Relaxed structures: P63/mmc V2GaC(0001) on Fm-3m Au(111)

1 cell of V2GaC(0001) on 1 of Au(111), with [1-210] along [10-1]; the film is strained by −0.2% and −0.2% in the plane and +0.1% along its normal. The learned potential PET-MAD placed the film on the substrate, for up to three pairs of terminations. DFT then relaxed up to 6 Å on each side of the interface, with the rest of the substrate held and the rest of the film rigid, and the same atoms of each slab alone.

The strained slab of P63/mmc V2GaC(0001) alone (2 C, 2 Ga and 4 V atoms), relaxed in r2SCAN+rVV10:
8
Lattice="2.9074 0 0 -1.4537 2.5178 0 0 0 24" pbc="T T F"
V 1.442 0.855 6.69
C -0.009 1.692 7.712
V 2.896 0.015 8.842
Ga 1.442 0.855 10.946
V 2.895 0.016 13.025
C -0.013 1.694 14.129
V 1.442 0.856 15.232
Ga 2.893 0.018 17.32
